Relaxed surfaces of Zn2NiO4 (P4122)

Miller indices refer to the conventional cell with roughly a = 5.9 Å, c = 8.3 Å. A slab's termination, or an adsorbate's site, needn't be the most stable one. Unless it was free, the lattice is the bulk crystal's, which may come from another functional.

A (001) slab (8 Ni, 32 O and 16 Zn atoms), relaxed in r2SCAN+U with the first 26 atoms held:
56
Lattice="5.882 0 0 0 5.882 0 0 0 29.323" pbc="T T F"
O 1.605 0.209 11.226
O 4.277 0.209 11.167
Zn 0 1.462 11.196
Ni 2.941 1.524 11.196
O 4.295 2.837 11.353
Zn 1.469 4.413 12.209
O 3.045 1.587 13.065
Zn 4.42 0 13.221
Ni 4.358 2.941 13.221
O 5.673 4.277 13.192
O 5.673 1.605 13.25
O 3.045 4.295 13.378
Zn 1.469 1.469 14.234
O 4.295 3.045 15.09
Zn 0 4.42 15.246
Ni 2.941 4.358 15.246
O 1.605 5.673 15.217
O 4.277 5.673 15.275
O 1.587 3.045 15.402
Zn 4.413 1.469 16.258
O 2.837 4.295 17.114
O 0.209 1.605 17.241
Zn 1.462 0 17.271
Ni 1.524 2.941 17.271
O 0.209 4.277 17.3
O 2.837 1.587 17.427
O 4.346 3.169 7.051
O 1.589 5.517 7.13
Zn 5.863 4.372 7.203
O 4.316 5.633 7.215
Ni 2.978 4.358 7.309
O 1.604 3.093 7.359
Zn 4.413 1.509 8.013
Zn 1.432 0.091 9.091
O 2.838 4.306 9.101
O 0.18 1.662 9.163
Ni 1.515 2.96 9.201
O 2.838 1.595 9.323
O 0.246 4.321 9.29
Zn 4.45 4.42 10.211
O 1.593 2.824 11.073
Zn 4.415 4.381 18.256
Zn 5.807 1.426 19.24
O 1.606 2.866 19.18
O 4.246 0.146 19.31
O 1.562 0.27 19.328
Ni 2.933 1.53 19.308
O 4.311 2.785 19.387
Zn 1.736 4.569 20.341
O 2.959 1.656 21.214
Ni 4.386 2.87 21.34
Zn 4.577 5.632 21.319
O 5.536 1.404 21.508
O 0.061 3.998 21.457
Zn 1.267 2.396 21.646
O 3.229 4.282 21.565

A (001) slab (16 Ni, 64 O and 32 Zn atoms), relaxed in r2SCAN+U:
112
Lattice="8.3184 0 0 0 8.3184 0 0 0 30.179" pbc="T T F"
Zn 5.019 6.893 7.646
O 5.006 0.958 7.78
O 5.436 5.031 7.906
O 0.74 5.338 7.873
O 1.371 0.831 7.954
Zn 5.189 2.978 8.027
O 7.072 7.049 7.955
Zn 0.889 7.267 8.028
Ni 3.169 0.973 8.11
O 3.205 2.81 8.074
Ni 7.277 5.167 8.129
O 3.209 7.4 8.122
O 7.279 3.322 8.217
Zn 1.992 4.157 8.788
Zn 6.27 0.223 9.069
O 3.161 0.839 9.911
Zn 1.039 1.095 9.929
O 7.225 5.059 9.935
Zn 5.085 5.093 10.02
O 3.112 5.414 9.97
Ni 3.146 7.271 10.013
O 7.371 1.332 10.075
O 5.441 3.133 10.092
Ni 7.314 3.176 10.058
O 1.265 7.348 10.075
O 5.044 7.251 10.144
O 0.885 3.17 10.174
Zn 4.155 2.08 11.084
Zn 0.022 6.251 11.064
O 7.454 3.131 11.932
O 3.275 7.259 11.88
O 1.015 1.28 12.05
Ni 1.01 3.153 12.049
O 2.882 3.165 12.036
Zn 3.103 5.177 12.036
Ni 5.162 7.288 12.033
O 7.033 7.32 12.023
Zn 7.32 1.029 12.091
O 5.135 5.417 12.072
O 5.2 0.857 12.2
O 1.028 5.035 12.219
Zn 2.075 8.308 13.046
Zn 6.233 4.152 13.072
O 1.036 3.261 13.926
O 5.187 7.414 13.904
O 5.145 2.857 14.045
O 0.985 7.026 14.042
Ni 5.16 0.982 14.069
O 7.039 0.968 14.116
Zn 3.124 3.116 14.087
Ni 1.001 5.147 14.084
O 2.874 5.136 14.104
Zn 7.278 7.262 14.082
O 3.276 1.014 14.224
O 7.435 5.174 14.244
Zn 0.006 2.068 15.096
Zn 4.153 6.227 15.083
O 5.043 1.015 15.935
O 0.883 5.173 15.955
O 1.285 0.977 16.075
Ni 3.158 0.988 16.095
O 3.174 2.867 16.137
Zn 5.2 3.102 16.097
O 5.438 5.127 16.063
Ni 7.317 5.141 16.11
O 7.332 7.016 16.135
Zn 1.035 7.275 16.092
O 7.29 3.255 16.275
O 3.123 7.421 16.253
Zn 2.084 4.148 17.133
Zn 6.245 8.311 17.107
O 3.132 0.876 17.96
O 7.278 5.016 17.979
Zn 1.057 1.018 18.143
O 7.343 1.258 18.107
Ni 7.315 3.129 18.146
Zn 5.157 5.188 18.088
O 3.144 5.439 18.129
O 1.277 7.324 18.143
Ni 3.149 7.312 18.13
O 5.444 3.16 18.156
O 5.024 7.29 18.247
O 0.885 3.1 18.299
Zn 4.138 2.091 19.115
Zn 0.004 6.239 19.095
O 7.434 3.092 20.035
O 3.274 7.329 20.005
O 2.894 3.188 20.104
O 5.106 5.491 20.104
Ni 5.163 7.335 20.121
O 7.036 7.293 20.087
O 5.253 0.899 20.244
Zn 7.392 0.934 20.159
O 1.048 1.255 20.209
Ni 1.014 3.112 20.166
O 0.998 4.998 20.268
Zn 3.12 5.254 20.25
Zn 6.207 4.382 21.11
Zn 2.167 8.316 21.391
Ni 5.201 1.008 22.05
O 5.198 7.481 21.962
O 0.95 3.24 22.057
Ni 0.991 5.132 22.069
O 0.954 6.969 22.105
O 5.405 2.89 22.224
Zn 3.27 3.108 22.151
O 2.788 4.99 22.225
Zn 7.288 7.137 22.152
O 7.041 0.872 22.273
O 3.419 1.179 22.306
O 7.471 5.117 22.399
Zn 7.459 2.734 22.533

A (110) slab (12 Ni, 48 O and 24 Zn atoms), relaxed in r2SCAN+U:
84
Lattice="8.0995 0 0 0 8.3184 0 0 0 26.4538" pbc="T T F"
Zn 7.087 0 7.627
O 1.945 0.868 7.816
O 4.13 7.451 7.816
O 5.982 1.37 7.911
O 0.093 6.948 7.911
Zn 3.886 1.078 8.003
Zn 2.189 7.24 8.003
O 7.929 3.3 8.09
O 6.245 5.019 8.09
O 4.251 3.134 8.222
Ni 6.091 3.213 8.201
Ni 8.084 5.106 8.201
O 1.823 5.184 8.222
Zn 1.085 2.068 8.978
Zn 4.99 6.25 8.978
O 5.907 3.128 10.007
O 0.168 5.191 10.007
Zn 6.012 1.013 10.131
O 4.039 1.295 10.079
Ni 4.039 3.163 10.073
O 2.186 3.268 10.098
O 3.889 5.051 10.098
Ni 2.036 5.155 10.073
O 2.035 7.023 10.079
Zn 0.063 7.306 10.131
O 8.078 1.012 10.321
O 6.096 7.306 10.321
Zn 3.037 0 11.129
Zn 7.087 4.159 11.22
O 4.081 3.189 11.964
O 1.993 5.129 11.964
O 6.227 0.879 12.209
Ni 8.088 1 12.22
Zn 2.028 3.108 12.177
Zn 4.046 5.21 12.177
Ni 6.086 7.318 12.22
O 7.947 7.439 12.209
O 1.86 1.026 12.337
O 8.071 2.869 12.25
O 6.103 5.449 12.25
O 4.214 7.292 12.337
Zn 5.062 2.089 13.227
Zn 1.012 6.229 13.227
O 0.164 1.026 14.117
O 5.91 7.292 14.117
O 3.897 0.879 14.245
Ni 2.036 1 14.234
O 2.053 2.869 14.204
O 4.022 5.449 14.204
Ni 4.038 7.318 14.234
O 2.178 7.439 14.245
Zn 8.096 3.108 14.277
Zn 6.078 5.21 14.277
O 6.043 3.189 14.49
O 0.032 5.129 14.49
Zn 3.037 4.159 15.234
Zn 7.087 0 15.324
O 2.047 1.012 16.133
O 4.028 7.306 16.133
Zn 4.112 1.013 16.323
Zn 1.962 7.306 16.323
O 6.085 1.295 16.375
O 4.218 3.128 16.446
Ni 6.086 3.163 16.381
O 7.939 3.268 16.356
O 6.235 5.051 16.356
O 1.857 5.191 16.446
Ni 8.088 5.155 16.381
O 8.089 7.023 16.375
Zn 0.94 2.068 17.476
Zn 5.134 6.25 17.476
O 5.873 3.134 18.232
O 0.201 5.184 18.232
Ni 4.034 3.213 18.253
Ni 2.041 5.106 18.253
O 2.195 3.3 18.364
O 3.879 5.019 18.364
Zn 6.239 1.078 18.451
O 4.142 1.37 18.543
O 1.932 6.948 18.543
Zn 7.935 7.24 18.451
O 0.08 0.868 18.638
O 5.995 7.451 18.638
Zn 3.037 0 18.826

A (103) slab (20 Ni, 80 O and 40 Zn atoms), relaxed in r2SCAN+U with the first 49 atoms held:
140
Lattice="5.882 0 0 0 19.416 0 0 0 26.1562" pbc="T T F"
O 1.587 8.746 10.868
O 2.837 13.611 10.863
O 3.045 3.691 10.96
Ni 4.358 2.395 11.383
Zn 1.462 12.103 11.383
O 3.045 1.1 11.805
O 2.837 10.595 11.903
O 1.587 15.461 11.897
O 5.673 1.194 11.967
O 1.605 5.711 12.056
O 4.277 5.735 12.11
O 0.209 10.657 12.079
O 4.295 15.591 12.182
Zn 4.413 7.67 12.303
Zn 1.469 17.381 12.302
Ni 2.941 4.528 12.632
Zn 0 4.584 12.606
Ni 1.524 9.43 12.609
Zn 0 14.277 12.613
Ni 2.941 14.333 12.587
Zn 4.42 19.138 12.609
Zn 1.469 1.48 12.917
Zn 4.413 11.19 12.916
O 4.295 3.27 13.037
O 0.209 8.204 13.14
O 4.277 13.125 13.109
O 1.605 13.15 13.162
O 1.587 3.4 13.321
O 2.837 8.265 13.316
O 5.673 17.667 13.252
O 3.045 17.761 13.414
Zn 1.462 6.758 13.836
Ni 4.358 16.466 13.836
O 3.045 15.17 14.259
O 2.837 5.25 14.356
O 1.587 10.115 14.351
O 5.673 15.264 14.42
O 1.605 0.365 14.51
O 0.209 5.311 14.533
O 4.277 0.39 14.564
O 4.295 10.245 14.635
Zn 4.413 2.325 14.757
Zn 1.469 12.035 14.756
Ni 2.941 8.987 15.041
Ni 1.524 4.085 15.063
Zn 0 8.931 15.067
Zn 4.42 13.793 15.063
Ni 2.941 18.598 15.085
Zn 0 18.654 15.06
O 0.043 11.448 6.916
O 1.622 6.602 7.029
O 2.779 1.814 7.074
O 1.559 16.255 7.206
O 4.226 16.433 7.238
O 0.227 2.053 7.28
O 4.327 6.804 7.325
Zn 0.057 5.541 7.687
Zn 1.509 8.316 7.747
Zn 4.631 10.45 7.725
Zn 5.809 15.287 7.69
Zn 4.37 18.255 7.683
Ni 1.464 0.91 7.787
Ni 2.948 5.613 7.798
Ni 2.949 15.265 7.831
Zn 4.356 2.421 7.904
Zn 1.146 12.219 8.124
O 4.319 14.062 8.064
O 4.329 4.405 8.167
O 0.141 18.978 8.203
O 1.62 4.46 8.26
O 5.714 8.892 8.391
O 3.135 9.13 8.406
O 1.596 14.051 8.428
O 2.754 18.981 8.402
Zn 1.39 17.492 8.783
Ni 4.395 7.727 8.926
O 3.034 6.493 9.382
O 1.571 1.416 9.522
O 2.819 15.952 9.501
O 5.66 6.53 9.57
O 1.611 11.068 9.62
O 4.277 11.131 9.628
O 0.214 16.03 9.649
O 4.27 1.524 9.73
Zn 4.385 13.111 9.729
Zn 1.455 3.356 9.797
Ni 2.918 0.258 10.139
Zn 4.443 5.012 10.138
Zn 5.855 0.204 10.157
Ni 2.958 9.905 10.16
Zn 5.873 9.941 10.186
Ni 1.506 14.772 10.164
Zn 1.44 6.825 10.52
Zn 4.43 16.536 10.481
O 4.299 8.643 10.583
O 4.249 18.462 10.647
O 0.196 13.551 10.683
O 1.573 18.481 10.693
O 5.689 3.586 10.82
Zn 4.423 5.847 15.332
Zn 1.46 15.548 15.314
O 4.278 7.781 15.547
O 4.296 17.334 15.504
O 0.217 2.848 15.565
O 1.599 7.818 15.626
O 2.838 2.922 15.744
O 5.681 12.31 15.702
O 3.059 12.404 15.812
O 1.588 17.455 15.753
Ni 4.347 11.128 16.3
Zn 1.489 1.435 16.353
O 3.035 9.834 16.74
O 1.604 4.798 16.811
O 2.814 19.317 16.816
O 5.618 9.908 16.923
O 1.585 14.452 16.984
O 0.199 19.4 16.991
O 4.429 4.865 17.06
O 4.342 14.485 17.139
Zn 1.426 6.73 17.318
Zn 4.381 16.484 17.322
Zn 4.412 0.677 17.531
Zn 0.049 3.503 17.526
Ni 2.977 3.65 17.486
Zn 4.449 8.397 17.519
Zn 1.419 10.594 17.457
Ni 2.951 13.248 17.495
Zn 5.871 13.225 17.546
Ni 1.487 18.151 17.504
O 4.249 12.015 17.926
O 1.658 2.543 18.047
O 4.334 2.475 17.974
O 5.62 6.999 18.212
O 1.584 12.281 18.241
O 0.166 17.037 18.176
O 3.062 7.217 18.299
Zn 1.534 15.742 18.326
O 2.81 17.125 18.293
Ni 4.167 5.87 18.508
O 3.172 4.567 19.06

A (211) slab (20 Ni, 80 O and 40 Zn atoms), relaxed in r2SCAN+U with the first 49 atoms held:
140
Lattice="10.01 0 0 -3.0974 11.1894 0 0 0 26.5097" pbc="T T F"
Ni 3.367 6.395 11.131
Zn 4.915 0.824 11.169
Ni -0.896 3.589 11.199
Ni 4.172 3.663 11.153
Zn -2.418 9.215 11.18
Zn 2.597 9.226 11.173
Zn 8.236 0.321 11.488
Zn 6.689 5.919 11.489
O 5.721 2.717 11.615
O 4.817 5.356 11.698
O 4.175 7.991 11.69
O -0.146 5.211 11.767
O 0.579 2.666 11.892
O -0.671 8.396 11.931
O -1.483 10.917 11.994
O 3.357 10.918 12.014
Zn 1.638 4.403 12.434
Ni 0.09 10.022 12.473
O 2.558 6.182 12.809
O 3.423 3.445 12.858
O 8.47 3.319 12.957
O 4.109 0.376 13.062
O 9.251 0.646 13.14
O 1.663 9.193 13.059
O 6.832 9.211 13.069
O 7.405 6.216 13.278
Zn 6.598 2.88 13.367
Zn 5.051 8.475 13.364
Ni -0.09 2.346 13.632
Zn -0.859 5.177 13.675
Zn 4.136 5.166 13.681
Zn -1.638 7.965 13.671
Ni 2.561 10.73 13.701
Ni -2.381 10.803 13.655
Zn 3.233 1.87 13.991
Zn 1.683 7.461 13.99
O -0.832 9.858 14.117
O 1.361 1.307 14.2
O 0.719 3.942 14.192
O 6.407 1.162 14.269
O 5.882 4.347 14.433
O 4.035 9.807 14.394
O -0.099 6.869 14.516
O 5.07 6.868 14.496
Zn 8.192 0.354 14.936
Ni 6.643 5.973 14.974
O 9.112 2.133 15.31
O 6.88 10.585 15.36
O 1.916 10.46 15.459
O -1.393 7.86 7.088
Ni 0.091 7.216 7.666
Zn 1.912 1.43 7.797
O 2.607 3.16 7.825
O 3.509 0.42 7.88
O 8.571 0.193 7.96
O 6.939 6.114 8.018
O 1.624 6.238 8.014
O 1.154 8.605 8.006
O 6.225 8.79 8.135
O 7.443 3.108 8.318
Zn 4.177 2.136 8.596
Ni 7.64 7.721 8.635
Zn 3.735 11.019 8.599
Zn 9.036 2.001 8.684
Zn 8.293 4.854 8.685
Zn 5.348 5.528 8.736
Ni 2.505 7.67 8.731
Ni 6.803 10.409 8.714
Zn 1.712 4.455 8.889
Zn 0.172 10.071 8.94
O 0.677 0.884 9.138
O -0.858 6.682 9.125
O 3.352 9.273 9.241
O -1.699 9.412 9.226
O 5.884 1.288 9.397
O -0.117 3.787 9.449
O 4.001 6.701 9.373
O 5.091 3.776 9.469
Zn 5.09 8.417 9.863
Ni 6.673 2.882 9.978
O 6.006 10.234 10.339
O 6.836 7.489 10.353
O 1.901 7.361 10.521
O 8.215 2.044 10.597
O 3.402 2.066 10.572
O 7.561 4.424 10.594
O 2.689 4.703 10.632
O 0.862 10.254 10.787
Zn 1.622 1.356 10.864
Zn 0.026 6.919 10.885
O 8.214 5.153 15.547
O 3.366 5.19 15.573
O 7.568 7.528 15.56
O 3.977 2.189 15.747
O 2.695 7.824 15.669
Zn 1.606 4.446 15.8
Zn 0.031 9.997 15.862
Ni 4.175 6.781 16.146
Zn 0.678 1.074 16.193
Zn 5.674 1.114 16.169
Zn 4.935 3.927 16.167
Ni -0.912 6.693 16.203
Ni 3.414 9.499 16.153
Zn 8.294 3.464 16.512
O 5.719 5.813 16.618
O 4.882 8.469 16.641
Zn 6.799 9.046 16.577
O 4.216 11.116 16.702
O 0.554 5.744 16.847
O -0.112 8.287 16.783
O 2.425 0.303 16.877
O 1.633 2.83 16.929
O 6.518 2.796 17.002
Ni 3.192 1.914 17.446
Zn 1.618 7.583 17.583
O 3.377 6.602 17.853
O 4.748 1.107 18.043
O 4.1 3.467 18.005
O -1.587 6.372 17.959
O 2.779 9.265 17.968
O -0.041 1.099 18.143
Zn 8.084 0.881 18.227
O -0.75 3.708 18.163
O -2.527 9.37 18.314
Ni 0.755 2.749 18.536
Ni -0.082 5.407 18.516
Zn 6.51 5.934 18.511
Ni 5.734 2.696 18.645
Zn 3.051 4.907 18.586
Zn 4.385 8.211 18.625
Zn 1.477 10.512 18.711
Zn -1.569 11.036 18.716
Zn -0.933 8.283 18.765
O 2.239 1.763 19.047
O 1.327 4.392 19.154
O 0.543 6.949 19.17
O 6.245 4.234 19.285
O 6.901 1.642 19.409
O 5.891 7.488 19.364
O -0.123 9.948 19.431
